Relaxed structures from a DFT study of these cases:
- a (110) superlattice of rutile TiO2 and SnO2; 1 and 3 cation planes in turn, stress-free
- rutile SnO2; stress-free

They can include metastable forms, forms that only their symmetry keeps from distorting, and reference structures, such as a clean host or a free molecule. Many lattices were held, and may come from another functional. Learned potentials proposed many of the starting structures, and made any amorphous part.

A crystal, started in the rutile structure (Sn3TiO8), loosely relaxed in PBEsol with the lattice free:
{"group": "Pmc2_1", "cell": {"a": 13.358, "b": 6.704, "c": 6.326}, "sites": [["O", "2a", 0, 0.1953, 0.7498], ["O", "2a", 0, 0.2012, 0.259], ["O", "2b", 0.5, 0.1943, 0.2525], ["O", "2b", 0.5, 0.1944, 0.7523], ["O", "4c", 0.0921, 0.4988, 0.0064], ["O", "4c", 0.1453, 0.0007, 0.0006], ["O", "4c", 0.2466, 0.3053, 0.7527], ["O", "4c", 0.247, 0.3055, 0.2533], ["O", "4c", 0.3445, 0.0003, 0.0018], ["O", "4c", 0.4015, 0.4998, 0.0027], ["Sn", "2b", 0.5, 0.0001, 0.0024], ["Sn", "2b", 0.5, 0.5, 0.2527], ["Sn", "4c", 0.2454, 0.0001, 0.2511], ["Sn", "4c", 0.247, 0.4996, 0.003], ["Ti", "2a", 0, 0.0072, 0.4548], ["Ti", "2a", 0, 0.4922, 0.7243]]}

A crystal, started in the rutile structure (Sn3TiO8), relaxed in PBEsol with the lattice free:
{"group": "Pm", "cell": {"a": 3.152, "b": 13.342, "c": 6.745, "beta": 90.36}, "sites": [["O", "1a", 0.5, 0, 0.8068], ["O", "1a", 0.5027, 0, 0.1957], ["O", "1b", 0.4719, 0.5, 0.1986], ["O", "1b", 0.5143, 0.5, 0.8179], ["O", "2c", 0.0011, 0.0991, 0.5012], ["O", "2c", 0.0019, 0.1555, 0.0013], ["O", "2c", 0.0028, 0.3547, 0.0005], ["O", "2c", 0.4995, 0.254, 0.3061], ["O", "2c", 0.5021, 0.254, 0.6963], ["O", "2c", 0.9963, 0.4094, 0.4987], ["Sn", "1a", 0.0013, 0, 0.0013], ["Sn", "1a", 0.5011, 0, 0.5013], ["Sn", "2c", 0.0006, 0.2545, 0.5014], ["Sn", "2c", 0.5026, 0.2543, 0.0013], ["Ti", "1b", 0.0577, 0.5, 0.9772], ["Ti", "1b", 0.4765, 0.5, 0.4673]]}

A crystal, started in the rutile structure (Sn3TiO8), relaxed in r2SCAN+rVV10 with the lattice free:
{"group": "Pm", "cell": {"a": 3.145, "b": 13.292, "c": 6.708, "beta": 90.27}, "sites": [["O", "1a", 0.4999, 0, 0.8066], ["O", "1a", 0.502, 0, 0.1963], ["O", "1b", 0.4801, 0.5, 0.1975], ["O", "1b", 0.5105, 0.5, 0.8147], ["O", "2c", 0.0006, 0.0992, 0.5015], ["O", "2c", 0.0014, 0.155, 0.0013], ["O", "2c", 0.002, 0.3544, 0.0008], ["O", "2c", 0.4994, 0.2535, 0.3059], ["O", "2c", 0.5014, 0.2538, 0.6968], ["O", "2c", 0.9968, 0.4087, 0.4984], ["Sn", "1a", 0.001, 0, 0.0014], ["Sn", "1a", 0.5007, 0, 0.5015], ["Sn", "2c", 0.0003, 0.2542, 0.5015], ["Sn", "2c", 0.5019, 0.2541, 0.0015], ["Ti", "1b", 0.0511, 0.5, 0.9775], ["Ti", "1b", 0.4861, 0.5, 0.4688]]}

A crystal, started in the rutile structure (Sn3TiO8), relaxed in LDA with the lattice free:
{"group": "Pm", "cell": {"a": 3.13, "b": 13.22, "c": 6.675, "beta": 90.33}, "sites": [["O", "1a", 0.4992, 0, 0.8069], ["O", "1a", 0.5017, 0, 0.1963], ["O", "1b", 0.4781, 0.5, 0.197], ["O", "1b", 0.5138, 0.5, 0.8148], ["O", "2c", 0.0002, 0.0993, 0.5016], ["O", "2c", 0.001, 0.1553, 0.0015], ["O", "2c", 0.0016, 0.3549, 0.0007], ["O", "2c", 0.4986, 0.2539, 0.3061], ["O", "2c", 0.5012, 0.2541, 0.6969], ["O", "2c", 0.9965, 0.4094, 0.4981], ["Sn", "1a", 0.0005, 0, 0.0016], ["Sn", "1a", 0.5002, 0, 0.5016], ["Sn", "2c", 0.5016, 0.2544, 0.0017], ["Sn", "2c", 0.9998, 0.2546, 0.5017], ["Ti", "1b", 0.0537, 0.5, 0.9767], ["Ti", "1b", 0.4912, 0.5, 0.4684]]}
